Relaxed structures from a DFT study of the Ta vacancy on Si/Ta-terminated CuAl2-type Ta2Si(101)

They can include metastable forms and reference structures, such as a clean host or a free molecule. Learned potentials proposed many of the starting structures, and made any amorphous part.

A slab (Si20Ta39), relaxed in r2SCAN with the first 24 atoms held:
59
Lattice="10.0775 0 0 2.532 9.7542 0 0 0 23" pbc="T T F"
Ta 1.893 2.739 6.5
Ta 6.932 2.739 6.5
Ta 3.159 7.617 6.5
Ta 8.198 7.617 6.5
Si 0.608 0.47 6.838
Si 5.647 0.47 6.838
Si 1.874 5.347 6.838
Si 6.912 5.347 6.838
Ta 4.393 4.673 7.176
Ta 9.432 4.673 7.176
Ta 5.659 9.55 7.176
Ta 10.698 9.55 7.176
Ta 4.393 2.123 8.454
Ta 9.432 2.123 8.454
Ta 5.659 7 8.454
Ta 10.698 7 8.454
Si 1.874 1.449 8.792
Si 6.913 1.449 8.792
Si 3.14 6.327 8.792
Si 8.178 6.327 8.792
Ta 1.855 4.057 9.129
Ta 6.893 4.057 9.129
Ta 3.12 8.934 9.129
Ta 8.159 8.934 9.129
Ta 4.445 4.669 10.439
Ta 9.475 4.692 10.403
Ta 5.704 9.571 10.382
Ta 10.745 9.567 10.388
Si 8.167 2.42 10.748
Si 4.387 7.3 10.73
Si 3.127 2.433 10.767
Si 9.426 7.309 10.752
Ta 0.604 1.755 11.083
Ta 5.643 1.771 11.09
Ta 1.853 6.56 11.083
Ta 6.912 6.616 11.075
Ta 6.892 4.072 12.333
Ta 3.121 8.95 12.358
Ta 8.162 8.993 12.376
Ta 1.903 4.062 12.457
Si 9.455 3.43 12.674
Si 5.677 8.278 12.651
Si 10.703 8.298 12.657
Si 4.354 3.402 12.872
Ta 3.085 1.088 13.044
Ta 4.372 6.041 13.012
Ta 8.158 1.167 13.105
Ta 9.372 6.02 13.094
Ta 0.63 1.649 14.113
Ta 5.711 1.659 14.174
Ta 1.87 6.655 14.174
Ta 6.94 6.672 14.218
Si 10.656 4.287 14.722
Si 5.635 4.424 14.728
Ta 4.305 8.541 14.734
Ta 9.332 8.554 14.748
Ta 8.076 3.759 14.782
Si 11.905 9.223 14.823
Si 6.863 9.269 14.854

A slab (Si20Ta39), relaxed in r2SCAN with the first 24 atoms held:
59
Lattice="10.0775 0 0 2.532 9.7542 0 0 0 23" pbc="T T F"
Ta 1.893 2.739 6.5
Ta 6.932 2.739 6.5
Ta 3.159 7.617 6.5
Ta 8.198 7.617 6.5
Si 0.608 0.47 6.838
Si 5.647 0.47 6.838
Si 1.874 5.347 6.838
Si 6.912 5.347 6.838
Ta 4.393 4.673 7.176
Ta 9.432 4.673 7.176
Ta 5.659 9.55 7.176
Ta 10.698 9.55 7.176
Ta 4.393 2.123 8.454
Ta 9.432 2.123 8.454
Ta 5.659 7 8.454
Ta 10.698 7 8.454
Si 1.874 1.449 8.792
Si 6.913 1.449 8.792
Si 3.14 6.327 8.792
Si 8.178 6.327 8.792
Ta 1.855 4.057 9.129
Ta 6.893 4.057 9.129
Ta 3.12 8.934 9.129
Ta 8.159 8.934 9.129
Ta 4.447 4.682 10.389
Ta 9.466 4.69 10.401
Ta 5.711 9.586 10.414
Ta 10.729 9.556 10.407
Si 3.132 2.427 10.743
Si 4.399 7.317 10.738
Si 8.19 2.418 10.763
Si 9.424 7.302 10.765
Ta 0.622 1.708 11.057
Ta 5.661 1.74 11.082
Ta 1.87 6.627 11.101
Ta 6.913 6.614 11.081
Ta 1.905 4.081 12.336
Ta 6.936 4.075 12.338
Ta 3.162 8.972 12.412
Ta 8.172 9.002 12.402
Si 9.535 3.316 12.741
Si 4.422 3.403 12.696
Si 5.688 8.309 12.675
Si 10.716 8.258 12.709
Ta 4.371 6.019 13.016
Ta 8.164 1.128 13.096
Ta 3.005 1.197 13.06
Ta 9.343 5.958 13.093
Ta 5.672 1.648 14.115
Ta 1.928 6.573 14.193
Ta 6.943 6.668 14.229
Si 11.899 9.133 14.741
Ta 8.109 3.843 14.765
Ta 3.062 3.96 14.785
Si 5.622 4.358 14.769
Si 10.639 4.398 14.842
Ta 4.33 8.179 14.789
Ta 9.273 8.6 14.769
Si 6.763 9.284 14.846

A slab (Si20Ta39), relaxed in r2SCAN with the first 24 atoms held:
59
Lattice="10.0775 0 0 2.532 9.7542 0 0 0 23" pbc="T T F"
Ta 1.893 2.739 6.5
Ta 6.932 2.739 6.5
Ta 3.159 7.617 6.5
Ta 8.198 7.617 6.5
Si 0.608 0.47 6.838
Si 5.647 0.47 6.838
Si 1.874 5.347 6.838
Si 6.912 5.347 6.838
Ta 4.393 4.673 7.176
Ta 9.432 4.673 7.176
Ta 5.659 9.55 7.176
Ta 10.698 9.55 7.176
Ta 4.393 2.123 8.454
Ta 9.432 2.123 8.454
Ta 5.659 7 8.454
Ta 10.698 7 8.454
Si 1.874 1.449 8.792
Si 6.913 1.449 8.792
Si 3.14 6.327 8.792
Si 8.178 6.327 8.792
Ta 1.855 4.057 9.129
Ta 6.893 4.057 9.129
Ta 3.12 8.934 9.129
Ta 8.159 8.934 9.129
Ta 4.451 4.675 10.448
Ta 9.473 4.677 10.362
Ta 5.7 9.583 10.39
Ta 10.743 9.569 10.396
Si 8.165 2.421 10.748
Si 4.388 7.302 10.744
Si 9.438 7.308 10.725
Si 3.118 2.457 10.775
Ta 0.608 1.741 11.067
Ta 5.629 1.778 11.102
Ta 1.864 6.54 11.076
Ta 6.913 6.613 11.08
Ta 6.895 4.084 12.34
Ta 3.111 8.941 12.382
Ta 8.18 8.966 12.366
Ta 1.854 4.076 12.476
Si 9.465 3.401 12.668
Si 5.695 8.276 12.673
Si 10.694 8.281 12.676
Si 4.328 3.435 12.892
Ta 3.112 1.11 13.031
Ta 9.397 5.968 12.957
Ta 8.156 1.145 13.082
Ta 4.366 6.055 13.054
Ta 0.622 1.554 14.014
Ta 5.713 1.681 14.159
Ta 1.773 6.673 14.255
Ta 7 6.665 14.308
Si 5.701 4.396 14.735
Ta 4.275 8.438 14.743
Ta 8.228 3.963 14.777
Si 11.897 9.224 14.83
Si 6.856 9.289 14.802
Ta 9.346 8.618 14.85
Si 9.339 6.17 15.547

A slab (Si20Ta39), relaxed in r2SCAN with the first 24 atoms held:
59
Lattice="10.0775 0 0 2.532 9.7542 0 0 0 23" pbc="T T F"
Ta 1.893 2.739 6.5
Ta 6.932 2.739 6.5
Ta 3.159 7.617 6.5
Ta 8.198 7.617 6.5
Si 0.608 0.47 6.838
Si 5.647 0.47 6.838
Si 1.874 5.347 6.838
Si 6.912 5.347 6.838
Ta 4.393 4.673 7.176
Ta 9.432 4.673 7.176
Ta 5.659 9.55 7.176
Ta 10.698 9.55 7.176
Ta 4.393 2.123 8.454
Ta 9.432 2.123 8.454
Ta 5.659 7 8.454
Ta 10.698 7 8.454
Si 1.874 1.449 8.792
Si 6.913 1.449 8.792
Si 3.14 6.327 8.792
Si 8.178 6.327 8.792
Ta 1.855 4.057 9.129
Ta 6.893 4.057 9.129
Ta 3.12 8.934 9.129
Ta 8.159 8.934 9.129
Ta 4.458 4.658 10.438
Ta 9.463 4.677 10.371
Ta 5.714 9.577 10.412
Ta 10.735 9.572 10.416
Si 4.395 7.309 10.735
Si 9.428 7.317 10.724
Si 3.106 2.432 10.762
Si 8.167 2.415 10.76
Ta 0.598 1.699 11.06
Ta 5.626 1.763 11.11
Ta 1.86 6.612 11.076
Ta 6.912 6.607 11.074
Ta 6.904 4.072 12.331
Ta 1.873 4.127 12.376
Ta 3.175 8.945 12.424
Ta 8.194 8.967 12.406
Si 9.516 3.35 12.713
Si 5.72 8.266 12.687
Si 10.714 8.259 12.701
Si 4.316 3.41 12.88
Ta 9.344 5.928 12.918
Ta 3.023 1.102 13.025
Ta 4.367 6.05 13.002
Ta 8.179 1.143 13.097
Ta 5.699 1.618 14.108
Ta 1.722 6.532 14.297
Ta 7.012 6.617 14.312
Si 5.625 4.352 14.727
Si 11.911 9.131 14.73
Ta 8.118 3.832 14.817
Ta 10.831 3.963 14.826
Ta 4.31 8.156 14.782
Si 6.809 9.248 14.827
Ta 9.332 8.515 14.858
Si 9.414 6.027 15.528
